Relaxed structures from a DFT study of an adlayer of Me-amd on Ni(111)

They can include metastable forms and reference structures, such as a clean host or a free molecule. Learned potentials proposed many of the starting structures, and made any amorphous part.

A slab (C8H18N4Ni100, net moment 63.6 μB), relaxed in rev-vdW-DF2 with the first 50 atoms held:
130
Lattice="12.3637 0 0 -6.1818 10.7072 0 0 0 25" pbc="T T F"
Ni 0 0 6
Ni 2.473 0 6
Ni 4.946 0 6
Ni 7.418 0 6
Ni 9.891 0 6
Ni -1.236 2.141 6
Ni 1.236 2.141 6
Ni 3.709 2.141 6
Ni 6.182 2.141 6
Ni 8.655 2.141 6
Ni -2.473 4.283 6
Ni 0 4.283 6
Ni 2.473 4.283 6
Ni 4.946 4.283 6
Ni 7.418 4.283 6
Ni -3.709 6.424 6
Ni -1.236 6.424 6
Ni 1.236 6.424 6
Ni 3.709 6.424 6
Ni 6.182 6.424 6
Ni -4.946 8.566 6
Ni -2.473 8.566 6
Ni 0 8.566 6
Ni 2.473 8.566 6
Ni 4.946 8.566 6
Ni 0 1.428 8.019
Ni 2.473 1.428 8.019
Ni 4.946 1.428 8.019
Ni 7.418 1.428 8.019
Ni 9.891 1.428 8.019
Ni -1.236 3.569 8.019
Ni 1.236 3.569 8.019
Ni 3.709 3.569 8.019
Ni 6.182 3.569 8.019
Ni 8.655 3.569 8.019
Ni -2.473 5.71 8.019
Ni 0 5.71 8.019
Ni 2.473 5.71 8.019
Ni 4.946 5.71 8.019
Ni 7.418 5.71 8.019
Ni -3.709 7.852 8.019
Ni -1.236 7.852 8.019
Ni 1.236 7.852 8.019
Ni 3.709 7.852 8.019
Ni 6.182 7.852 8.019
Ni -4.946 9.993 8.019
Ni -2.473 9.993 8.019
Ni 0 9.993 8.019
Ni 2.473 9.993 8.019
Ni 4.946 9.993 8.019
Ni 1.234 0.731 10.031
Ni 3.713 0.721 10.025
Ni 6.186 0.709 10.021
Ni 8.655 0.711 10.007
Ni 11.118 0.736 10.027
Ni 4.94 2.854 10.028
Ni 7.419 2.86 10.034
Ni 1.215 4.992 10.045
Ni 3.704 4.99 10.028
Ni -2.489 7.138 10.031
Ni -0.004 7.136 10.015
Ni 2.487 7.131 10.021
Ni 7.415 7.127 10.016
Ni -3.706 9.289 10.007
Ni -1.231 9.281 10.02
Ni 1.245 9.271 10.023
Ni 3.715 9.271 10.016
Ni 6.172 9.277 9.994
Ni 2.444 2.845 10.072
Ni -0.005 2.87 10.077
Ni 9.913 2.867 10.091
Ni -1.259 4.986 10.084
Ni 6.198 4.98 10.073
Ni 8.652 4.995 10.065
Ni 4.973 7.109 10.058
Ni 2.487 0.019 12.006
Ni 4.944 0.006 12.032
Ni 3.693 2.14 12.04
Ni 6.144 2.094 12.013
Ni 8.652 2.055 11.975
Ni 2.473 4.3 12.025
Ni 4.906 4.261 12.02
Ni 3.725 6.42 12.033
Ni -1.247 6.501 11.989
Ni 1.262 6.469 11.993
Ni -4.948 8.635 11.953
Ni -2.454 8.626 12.011
Ni 0.007 8.588 12.021
Ni 2.479 8.566 12.028
Ni 4.933 8.552 12.007
Ni 1.228 10.688 12.022
Ni 3.694 10.679 12
Ni 6.164 10.658 11.951
Ni -1.208 2.125 12.149
Ni -0.023 4.38 12.136
Ni 6.217 6.433 12.146
Ni -3.689 6.554 12.06
Ni 1.215 2.138 12.166
Ni 7.369 4.168 12.151
Ni 9.835 4.343 12.172
N 7.545 6.326 13.606
N 0.011 2.032 13.832
N 8.612 4.188 13.761
H 5.952 10.625 13.919
N -0.05 4.334 14.045
C 7.523 4.983 14.038
H -0.453 6.378 14.247
H 9.687 2.471 14.312
H -4.788 8.327 14.264
C 0.026 0.767 14.588
C 0.081 3.16 14.619
H 7.955 2.354 14.709
C 8.816 3.04 14.666
C 7.466 7.32 14.697
C -0.078 5.544 14.862
H 1.016 0.548 15.023
H 5.643 5.221 15.037
H 6.254 3.556 15.053
C 6.55 4.61 15.13
H 0.933 5.825 15.208
H 6.504 7.276 15.232
H 11.621 0.755 15.381
H -4.068 7.16 15.411
H 9.024 3.418 15.685
H -0.749 5.439 15.731
C 0.32 3.026 16.1
H 6.989 4.774 16.131
H 1.082 2.261 16.299
H 0.662 3.969 16.535
H -0.597 2.717 16.628

A slab (C8H18N4Ni100, net moment 63.2 μB), relaxed in rev-vdW-DF2 with the first 50 atoms held:
130
Lattice="12.3637 0 0 -6.1818 10.7072 0 0 0 25" pbc="T T F"
Ni 0 0 6
Ni 2.473 0 6
Ni 4.946 0 6
Ni 7.418 0 6
Ni 9.891 0 6
Ni -1.236 2.141 6
Ni 1.236 2.141 6
Ni 3.709 2.141 6
Ni 6.182 2.141 6
Ni 8.655 2.141 6
Ni -2.473 4.283 6
Ni 0 4.283 6
Ni 2.473 4.283 6
Ni 4.946 4.283 6
Ni 7.418 4.283 6
Ni -3.709 6.424 6
Ni -1.236 6.424 6
Ni 1.236 6.424 6
Ni 3.709 6.424 6
Ni 6.182 6.424 6
Ni -4.946 8.566 6
Ni -2.473 8.566 6
Ni 0 8.566 6
Ni 2.473 8.566 6
Ni 4.946 8.566 6
Ni 0 1.428 8.019
Ni 2.473 1.428 8.019
Ni 4.946 1.428 8.019
Ni 7.418 1.428 8.019
Ni 9.891 1.428 8.019
Ni -1.236 3.569 8.019
Ni 1.236 3.569 8.019
Ni 3.709 3.569 8.019
Ni 6.182 3.569 8.019
Ni 8.655 3.569 8.019
Ni -2.473 5.71 8.019
Ni 0 5.71 8.019
Ni 2.473 5.71 8.019
Ni 4.946 5.71 8.019
Ni 7.418 5.71 8.019
Ni -3.709 7.852 8.019
Ni -1.236 7.852 8.019
Ni 1.236 7.852 8.019
Ni 3.709 7.852 8.019
Ni 6.182 7.852 8.019
Ni -4.946 9.993 8.019
Ni -2.473 9.993 8.019
Ni 0 9.993 8.019
Ni 2.473 9.993 8.019
Ni 4.946 9.993 8.019
Ni 1.241 0.716 10.021
Ni 3.715 0.709 10.02
Ni 6.186 0.714 10.008
Ni 8.65 0.745 10.036
Ni 11.131 0.725 10.028
Ni 2.471 2.856 10.024
Ni 4.949 2.861 10.032
Ni -1.245 4.996 10.028
Ni -2.484 7.137 10.015
Ni 0.018 7.136 10.015
Ni 4.939 7.123 10.017
Ni 7.402 7.133 10.034
Ni -3.704 9.28 10.018
Ni -1.228 9.272 10.024
Ni 1.246 9.275 10.015
Ni 3.701 9.277 9.995
Ni 6.186 9.278 10.004
Ni -0.018 2.85 10.074
Ni 7.444 2.87 10.092
Ni 9.895 2.869 10.062
Ni 1.21 4.978 10.064
Ni 3.717 4.979 10.074
Ni 6.177 4.994 10.066
Ni 8.63 4.987 10.089
Ni 2.497 7.108 10.058
Ni 2.483 0.001 12.032
Ni 1.26 2.121 12.019
Ni 3.687 2.094 12.011
Ni 6.191 2.065 11.974
Ni 2.417 4.258 12.022
Ni 1.252 6.428 12.027
Ni -3.722 6.502 12.015
Ni -1.221 6.517 11.973
Ni -4.918 8.615 12.013
Ni -2.465 8.597 12.024
Ni 0.015 8.582 12.026
Ni 2.463 8.558 12.011
Ni 4.939 8.631 11.957
Ni -6.145 10.685 12.001
Ni -1.234 10.695 12.023
Ni 1.233 10.69 12
Ni 3.693 10.653 11.954
Ni 11.164 2.041 12.148
Ni 4.894 4.172 12.148
Ni -2.514 4.416 12.073
Ni 3.736 6.431 12.147
Ni 6.197 6.553 12.063
Ni 8.693 2.181 12.159
Ni -0.054 4.303 12.158
Ni 7.376 4.36 12.193
N -1.382 4.179 13.614
N 5.061 6.322 13.605
N 9.915 2.035 13.756
N 6.141 4.19 13.758
C -1.358 2.832 14.034
C 5.045 4.978 14.032
H 8.83 0.325 14.326
H -1.39 6.179 14.289
H 5.069 8.321 14.27
H 7.279 2.539 14.367
H 5.531 2.31 14.646
H 10.574 0.187 14.673
C 9.717 0.882 14.659
C 6.353 3.045 14.669
C -1.313 5.165 14.713
C 4.977 7.311 14.7
H -0.086 1.398 15.039
H 0.524 3.063 15.03
H 3.155 5.187 15.017
C -0.383 2.451 15.123
H 3.803 3.534 15.055
C 4.074 4.595 15.123
H 4.017 7.254 15.239
H -0.365 5.1 15.271
H -2.16 5.013 15.406
H 5.811 7.158 15.408
H 9.542 1.252 15.685
H 6.473 3.42 15.7
H -0.818 2.609 16.126
H 4.501 4.778 16.125

A slab (C12H27N6Ni100, net moment 64 μB), relaxed in rev-vdW-DF2 with the first 50 atoms held:
145
Lattice="12.3637 0 0 -6.1818 10.7072 0 0 0 25" pbc="T T F"
Ni 0 0 6
Ni 2.473 0 6
Ni 4.946 0 6
Ni 7.418 0 6
Ni 9.891 0 6
Ni -1.236 2.141 6
Ni 1.236 2.141 6
Ni 3.709 2.141 6
Ni 6.182 2.141 6
Ni 8.655 2.141 6
Ni -2.473 4.283 6
Ni 0 4.283 6
Ni 2.473 4.283 6
Ni 4.946 4.283 6
Ni 7.418 4.283 6
Ni -3.709 6.424 6
Ni -1.236 6.424 6
Ni 1.236 6.424 6
Ni 3.709 6.424 6
Ni 6.182 6.424 6
Ni -4.946 8.566 6
Ni -2.473 8.566 6
Ni 0 8.566 6
Ni 2.473 8.566 6
Ni 4.946 8.566 6
Ni 0 1.428 8.019
Ni 2.473 1.428 8.019
Ni 4.946 1.428 8.019
Ni 7.418 1.428 8.019
Ni 9.891 1.428 8.019
Ni -1.236 3.569 8.019
Ni 1.236 3.569 8.019
Ni 3.709 3.569 8.019
Ni 6.182 3.569 8.019
Ni 8.655 3.569 8.019
Ni -2.473 5.71 8.019
Ni 0 5.71 8.019
Ni 2.473 5.71 8.019
Ni 4.946 5.71 8.019
Ni 7.418 5.71 8.019
Ni -3.709 7.852 8.019
Ni -1.236 7.852 8.019
Ni 1.236 7.852 8.019
Ni 3.709 7.852 8.019
Ni 6.182 7.852 8.019
Ni -4.946 9.993 8.019
Ni -2.473 9.993 8.019
Ni 0 9.993 8.019
Ni 2.473 9.993 8.019
Ni 4.946 9.993 8.019
Ni 1.23 0.731 10.043
Ni 3.704 0.726 10.006
Ni 6.176 0.712 9.994
Ni 8.67 0.703 10.025
Ni 9.91 2.848 10.025
Ni 4.944 2.877 10.021
Ni 7.427 2.851 10.001
Ni -1.214 4.992 10.028
Ni 6.163 4.989 10.021
Ni 8.654 5.003 9.994
Ni -2.475 7.14 10.014
Ni 0.002 7.138 10.003
Ni 7.406 7.138 10.005
Ni -3.712 9.282 10.005
Ni -1.238 9.282 10.014
Ni 1.253 9.264 10.03
Ni 6.165 9.279 10.042
Ni 11.105 0.729 10.12
Ni 0.007 2.846 10.082
Ni 2.463 2.883 10.078
Ni 1.228 4.979 10.08
Ni 3.705 5.001 10.079
Ni 4.918 7.136 10.077
Ni 2.484 7.158 10.076
Ni 3.721 9.28 10.083
Ni 7.362 0.028 11.95
Ni 9.84 4.32 11.948
Ni 3.756 2.12 11.976
Ni 6.202 2.121 11.968
Ni 8.654 2.144 11.986
Ni 7.447 4.278 11.967
Ni -3.708 6.437 12.003
Ni -1.26 6.448 11.997
Ni 6.224 6.398 11.974
Ni 1.161 6.473 11.975
Ni -4.9 8.563 11.985
Ni -2.468 8.564 12.024
Ni -0.031 8.577 11.998
Ni -6.16 10.698 12.014
Ni -3.684 10.672 11.987
Ni -1.246 10.702 12.004
Ni 1.317 2.11 12.141
Ni 5.017 4.243 12.136
Ni 5.015 8.515 12.141
Ni 9.869 0.003 12.174
Ni -1.243 2.163 12.18
Ni -0.041 4.266 12.152
Ni 2.489 4.317 12.16
Ni 3.677 6.405 12.151
Ni 2.471 8.613 12.161
N -0.71 3.275 13.853
H -2.419 4.537 13.937
N 3.001 5.417 13.854
H 1.04 6.243 13.939
N 2.996 9.694 13.851
H 1.017 10.458 13.949
N 1.306 2.157 14.056
N 5.008 4.285 14.054
N 4.994 8.546 14.057
H 3.269 1.463 14.248
H 6.7 3.073 14.217
H 6.563 7.188 14.297
C 0.233 2.65 14.634
C -1.8 3.911 14.611
C 4.02 4.929 14.635
C 1.901 6.034 14.609
C 4.041 9.252 14.626
C 1.894 10.31 14.61
C 2.361 1.558 14.866
C 6.072 3.703 14.866
C 6.089 8.01 14.858
H 8.343 0.593 15.02
H 6.875 8.769 15.032
H 9.884 3.173 15.074
H 2.189 6.997 15.067
H 2.093 0.537 15.199
H 6.728 4.479 15.305
H -1.414 4.598 15.386
H 1.509 5.356 15.39
H 1.546 9.653 15.428
H 2.612 2.172 15.748
H 5.673 3.066 15.676
H 5.747 7.612 15.828
C 0.006 2.517 16.119
C 3.99 5.145 16.127
C 4.098 9.624 16.088
H 3.757 10.657 16.232
H -1.041 2.258 16.328
H 3.656 6.162 16.37
H 5.117 9.543 16.48
H 0.643 1.74 16.553
H 0.211 3.464 16.648
H 3.285 4.45 16.615
H 4.977 4.991 16.575
H 3.443 8.982 16.701

A slab (C12H27N6Ni100, net moment 64 μB), relaxed in rev-vdW-DF2 with the first 50 atoms held:
145
Lattice="12.3637 0 0 -6.1818 10.7072 0 0 0 25" pbc="T T F"
Ni 0 0 6
Ni 2.473 0 6
Ni 4.946 0 6
Ni 7.418 0 6
Ni 9.891 0 6
Ni -1.236 2.141 6
Ni 1.236 2.141 6
Ni 3.709 2.141 6
Ni 6.182 2.141 6
Ni 8.655 2.141 6
Ni -2.473 4.283 6
Ni 0 4.283 6
Ni 2.473 4.283 6
Ni 4.946 4.283 6
Ni 7.418 4.283 6
Ni -3.709 6.424 6
Ni -1.236 6.424 6
Ni 1.236 6.424 6
Ni 3.709 6.424 6
Ni 6.182 6.424 6
Ni -4.946 8.566 6
Ni -2.473 8.566 6
Ni 0 8.566 6
Ni 2.473 8.566 6
Ni 4.946 8.566 6
Ni 0 1.428 8.019
Ni 2.473 1.428 8.019
Ni 4.946 1.428 8.019
Ni 7.418 1.428 8.019
Ni 9.891 1.428 8.019
Ni -1.236 3.569 8.019
Ni 1.236 3.569 8.019
Ni 3.709 3.569 8.019
Ni 6.182 3.569 8.019
Ni 8.655 3.569 8.019
Ni -2.473 5.71 8.019
Ni 0 5.71 8.019
Ni 2.473 5.71 8.019
Ni 4.946 5.71 8.019
Ni 7.418 5.71 8.019
Ni -3.709 7.852 8.019
Ni -1.236 7.852 8.019
Ni 1.236 7.852 8.019
Ni 3.709 7.852 8.019
Ni 6.182 7.852 8.019
Ni -4.946 9.993 8.019
Ni -2.473 9.993 8.019
Ni 0 9.993 8.019
Ni 2.473 9.993 8.019
Ni 4.946 9.993 8.019
Ni 1.218 0.729 10.033
Ni 3.706 0.712 10
Ni 6.183 0.717 10.004
Ni 8.663 0.703 10.03
Ni 2.456 2.846 10.027
Ni 4.945 2.86 10.008
Ni 7.424 2.853 10.017
Ni 9.906 2.854 10.031
Ni 3.703 5.001 10.013
Ni 6.178 4.996 10.008
Ni 8.653 4.996 10.003
Ni -2.454 7.125 10.024
Ni 7.419 7.143 10
Ni 4.947 7.158 10.026
Ni -3.714 9.283 9.984
Ni -1.215 9.272 10.024
Ni 6.16 9.29 10.033
Ni 11.096 0.735 10.114
Ni 0 2.858 10.082
Ni -1.217 5.019 10.076
Ni 1.218 4.997 10.087
Ni 0.016 7.13 10.077
Ni 2.466 7.157 10.086
Ni 1.229 9.253 10.078
Ni 3.709 9.28 10.082
Ni -2.523 8.596 11.94
Ni 4.935 0.017 11.988
Ni 7.35 0.038 11.965
Ni 3.756 2.137 11.979
Ni 6.179 2.16 12.015
Ni 8.635 2.155 11.996
Ni 2.518 4.254 11.984
Ni 4.962 4.274 12.016
Ni 7.402 4.278 12.015
Ni 9.826 4.326 11.964
Ni 3.76 6.401 11.983
Ni 6.211 6.388 11.98
Ni 8.637 6.427 11.988
Ni -4.923 8.567 11.967
Ni -6.169 10.702 12.008
Ni -3.698 10.69 11.968
Ni 1.311 2.104 12.139
Ni 1.311 6.387 12.147
Ni 5.018 8.52 12.137
Ni 9.862 0.011 12.166
Ni 11.111 2.167 12.174
Ni -0.022 4.25 12.162
Ni -1.24 6.468 12.152
Ni -0.037 8.551 12.15
Ni 2.498 8.606 12.166
N 3.016 9.727 13.85
N -0.722 3.252 13.855
H -2.437 4.511 13.939
N -0.714 7.549 13.859
H -2.532 8.657 13.921
H 1.03 10.472 13.955
N 1.282 2.115 14.057
N 1.294 6.417 14.064
N 5.011 8.574 14.054
H 3.196 1.29 14.223
H 3.15 5.461 14.197
H 6.617 7.257 14.276
C 0.221 2.63 14.636
C -1.817 3.88 14.61
C 0.263 6.991 14.647
C -1.812 8.175 14.613
C 4.059 9.278 14.623
C 1.92 10.352 14.608
C 2.329 1.501 14.868
C 2.367 5.845 14.871
C 6.087 8.019 14.868
H 8.361 0.649 14.986
H 9.865 3.14 15.065
H 6.829 8.791 15.146
H -2.392 7.436 15.196
H 2 0.537 15.302
H -1.452 8.976 15.284
H -1.437 4.561 15.393
H 1.593 9.714 15.449
H 2.017 4.993 15.484
H 2.836 6.596 15.533
H 2.668 2.167 15.681
H 5.706 7.534 15.784
C 0.01 2.536 16.127
C 0.135 7.056 16.148
C 4.112 9.627 16.09
H 3.73 10.641 16.262
H -1.025 2.244 16.354
H -0.838 6.664 16.479
H 0.188 8.099 16.501
H 5.138 9.577 16.471
H 0.681 1.803 16.584
H 0.183 3.509 16.617
H 0.923 6.488 16.651
H 3.494 8.941 16.694

A slab (C12H27N6Ni100, net moment 63.8 μB), relaxed in rev-vdW-DF2 with the first 50 atoms held:
145
Lattice="12.3637 0 0 -6.1818 10.7072 0 0 0 25" pbc="T T F"
Ni 0 0 6
Ni 2.473 0 6
Ni 4.946 0 6
Ni 7.418 0 6
Ni 9.891 0 6
Ni -1.236 2.141 6
Ni 1.236 2.141 6
Ni 3.709 2.141 6
Ni 6.182 2.141 6
Ni 8.655 2.141 6
Ni -2.473 4.283 6
Ni 0 4.283 6
Ni 2.473 4.283 6
Ni 4.946 4.283 6
Ni 7.418 4.283 6
Ni -3.709 6.424 6
Ni -1.236 6.424 6
Ni 1.236 6.424 6
Ni 3.709 6.424 6
Ni 6.182 6.424 6
Ni -4.946 8.566 6
Ni -2.473 8.566 6
Ni 0 8.566 6
Ni 2.473 8.566 6
Ni 4.946 8.566 6
Ni 0 1.428 8.019
Ni 2.473 1.428 8.019
Ni 4.946 1.428 8.019
Ni 7.418 1.428 8.019
Ni 9.891 1.428 8.019
Ni -1.236 3.569 8.019
Ni 1.236 3.569 8.019
Ni 3.709 3.569 8.019
Ni 6.182 3.569 8.019
Ni 8.655 3.569 8.019
Ni -2.473 5.71 8.019
Ni 0 5.71 8.019
Ni 2.473 5.71 8.019
Ni 4.946 5.71 8.019
Ni 7.418 5.71 8.019
Ni -3.709 7.852 8.019
Ni -1.236 7.852 8.019
Ni 1.236 7.852 8.019
Ni 3.709 7.852 8.019
Ni 6.182 7.852 8.019
Ni -4.946 9.993 8.019
Ni -2.473 9.993 8.019
Ni 0 9.993 8.019
Ni 2.473 9.993 8.019
Ni 4.946 9.993 8.019
Ni 1.227 0.744 10.038
Ni 3.712 0.7 10.033
Ni 8.629 0.711 10.004
Ni 11.116 0.726 10.027
Ni 2.464 2.84 10.026
Ni 9.89 2.845 10.026
Ni 4.947 2.863 10.024
Ni 7.405 2.867 10.018
Ni -1.211 4.986 10.049
Ni 1.226 4.98 10.02
Ni 3.723 4.996 10.002
Ni 8.667 5.013 10.042
Ni 2.483 7.133 10.001
Ni 4.97 7.136 10.021
Ni 0.003 7.151 10.024
Ni 1.215 9.274 10.034
Ni 3.707 9.282 9.984
Ni 6.203 9.284 10.026
Ni 6.145 0.703 10.07
Ni -0.015 2.85 10.075
Ni 6.194 5.032 10.064
Ni 7.436 7.137 10.08
Ni -2.472 7.158 10.082
Ni -3.723 9.261 10.073
Ni -1.241 9.273 10.081
Ni 4.89 8.599 11.943
Ni 2.4 0.043 11.966
Ni 7.407 0.004 12.013
Ni 12.335 0.005 11.984
Ni 6.163 2.145 12.039
Ni 8.596 2.136 11.984
Ni 3.726 2.154 11.995
Ni 9.893 4.25 11.978
Ni 2.547 4.308 11.95
Ni 4.97 4.295 12.027
Ni 7.415 4.267 12.02
Ni -1.178 6.397 11.985
Ni 1.275 6.401 11.963
Ni 3.726 6.425 11.99
Ni 2.489 8.558 11.97
Ni 3.659 10.685 11.967
Ni 11.044 2.094 12.134
Ni -3.627 6.391 12.14
Ni 0.064 8.521 12.138
Ni 1.235 2.183 12.152
Ni 0.029 4.263 12.167
Ni 6.185 6.449 12.17
Ni 7.381 8.55 12.155
Ni -2.466 8.612 12.153
Ni -1.257 10.704 12.18
N 0.714 3.248 13.849
H 2.453 0.173 13.925
H 2.44 4.49 13.931
N 6.732 7.577 13.855
H 4.972 8.768 13.926
N -1.959 9.694 13.855
N 11.08 2.097 14.049
N -3.647 6.403 14.057
N 0.009 8.495 14.055
H 9.181 1.236 14.212
H -1.775 5.485 14.206
H 1.823 7.466 14.188
C -0.228 2.624 14.63
C 1.812 3.872 14.605
C 7.66 6.93 14.636
C 5.648 8.221 14.613
C -1.005 9.092 14.64
C -3.044 10.337 14.611
C 10.037 1.477 14.862
C -2.639 5.71 14.855
C 1.056 7.877 14.863
H 2.484 3.126 15.066
H 9.346 4.747 15.245
H 5.024 7.493 15.159
H -3.666 9.602 15.154
H 3.52 0.388 15.318
H 10.379 0.53 15.32
H 6.038 8.979 15.319
H 1.436 4.562 15.382
H 0.666 7.04 15.473
H 1.551 8.609 15.527
H 9.676 2.153 15.658
H -2.276 6.326 15.698
C -0.028 2.549 16.123
C 7.414 6.799 16.118
C -1.134 9.149 16.14
H 6.446 6.302 16.291
H 1.004 2.258 16.363
H -2.14 8.845 16.463
H -0.98 10.18 16.499
H -0.705 1.825 16.585
H -0.203 3.53 16.596
H 8.189 6.209 16.612
H 7.358 7.783 16.61
H -0.404 8.506 16.638

A slab (C12H27N6Ni100, net moment 63.8 μB), relaxed in rev-vdW-DF2 with the first 50 atoms held:
145
Lattice="12.3637 0 0 -6.1818 10.7072 0 0 0 25" pbc="T T F"
Ni 0 0 6
Ni 2.473 0 6
Ni 4.946 0 6
Ni 7.418 0 6
Ni 9.891 0 6
Ni -1.236 2.141 6
Ni 1.236 2.141 6
Ni 3.709 2.141 6
Ni 6.182 2.141 6
Ni 8.655 2.141 6
Ni -2.473 4.283 6
Ni 0 4.283 6
Ni 2.473 4.283 6
Ni 4.946 4.283 6
Ni 7.418 4.283 6
Ni -3.709 6.424 6
Ni -1.236 6.424 6
Ni 1.236 6.424 6
Ni 3.709 6.424 6
Ni 6.182 6.424 6
Ni -4.946 8.566 6
Ni -2.473 8.566 6
Ni 0 8.566 6
Ni 2.473 8.566 6
Ni 4.946 8.566 6
Ni 0 1.428 8.019
Ni 2.473 1.428 8.019
Ni 4.946 1.428 8.019
Ni 7.418 1.428 8.019
Ni 9.891 1.428 8.019
Ni -1.236 3.569 8.019
Ni 1.236 3.569 8.019
Ni 3.709 3.569 8.019
Ni 6.182 3.569 8.019
Ni 8.655 3.569 8.019
Ni -2.473 5.71 8.019
Ni 0 5.71 8.019
Ni 2.473 5.71 8.019
Ni 4.946 5.71 8.019
Ni 7.418 5.71 8.019
Ni -3.709 7.852 8.019
Ni -1.236 7.852 8.019
Ni 1.236 7.852 8.019
Ni 3.709 7.852 8.019
Ni 6.182 7.852 8.019
Ni -4.946 9.993 8.019
Ni -2.473 9.993 8.019
Ni 0 9.993 8.019
Ni 2.473 9.993 8.019
Ni 4.946 9.993 8.019
Ni 3.701 0.695 10.042
Ni 6.191 0.72 10.026
Ni 8.638 0.718 10.027
Ni 11.134 0.694 10.025
Ni 0.014 2.835 10.021
Ni 4.93 2.861 10.018
Ni 7.408 2.879 10.004
Ni 9.888 2.856 9.984
Ni -1.226 4.99 10.001
Ni 1.244 4.985 10.002
Ni 3.704 4.992 10.024
Ni 8.649 5.018 10.035
Ni -2.481 7.129 10.024
Ni 4.959 7.143 10.033
Ni 0.009 7.155 10.021
Ni 2.481 7.153 10.026
Ni -1.214 9.263 10.049
Ni 3.679 9.272 10.037
Ni 1.247 0.699 10.08
Ni 2.448 2.827 10.064
Ni 6.173 5.035 10.07
Ni 7.422 7.145 10.081
Ni -3.725 9.27 10.082
Ni 1.233 9.295 10.075
Ni 6.191 9.302 10.073
Ni 11.071 2.173 11.943
Ni 4.976 0.014 11.978
Ni 9.872 0.022 11.984
Ni 3.722 2.153 12.02
Ni 6.158 2.195 11.984
Ni 8.649 2.196 11.968
Ni -2.458 4.273 11.97
Ni 0.008 4.268 11.99
Ni 2.475 4.256 12.027
Ni 4.934 4.298 12.039
Ni 7.409 4.29 12.013
Ni 1.252 6.347 11.951
Ni -1.196 6.403 11.963
Ni 3.707 6.403 11.994
Ni -2.419 8.529 11.985
Ni 4.873 8.607 11.966
Ni 7.417 0.097 12.133
Ni -3.638 6.392 12.138
Ni 2.437 8.546 12.149
Ni -3.639 10.653 12.14
Ni -0.004 0.041 12.155
Ni 1.216 2.127 12.17
Ni 6.176 6.443 12.181
Ni 7.381 8.538 12.152
Ni 0.033 8.551 12.169
N 1.26 8.464 13.847
N 0.515 1.089 13.855
H 10.967 2.02 13.926
H 1.009 6.354 13.935
N 6.699 7.558 13.855
H 4.773 8.467 13.926
N 7.437 0.062 14.049
N -3.639 6.458 14.054
N -3.657 10.668 14.057
H 7.173 2.128 14.23
H -1.852 5.384 14.191
H -1.92 9.515 14.205
C 1.54 0.611 14.637
C -0.585 1.705 14.613
C 7.704 7.045 14.639
C 1.268 7.201 14.604
C 5.597 8.172 14.61
C 1.35 9.592 14.626
C 7.457 1.274 14.863
C -2.577 5.87 14.864
C -2.548 10.148 14.854
H 2.258 6.973 15.036
H 5.913 9.092 15.135
H 4.275 0.255 15.24
H -0.267 2.609 15.162
H 11.316 0.988 15.318
H 8.467 1.484 15.263
H 5.149 7.467 15.333
H -2.029 6.635 15.445
H 0.505 7.198 15.403
H 9.401 5.098 15.555
H 6.741 1.22 15.702
H -2.895 9.527 15.699
C 1.531 0.893 16.117
C 7.604 7.151 16.139
C 1.571 9.459 16.112
H 1.486 1.98 16.288
H 2.317 8.682 16.326
H 7.335 8.172 16.447
H 6.814 6.482 16.52
H 0.648 0.456 16.609
H 2.427 0.51 16.613
H -3.822 6.879 16.63
H 0.642 9.165 16.63
H 1.919 10.399 16.551
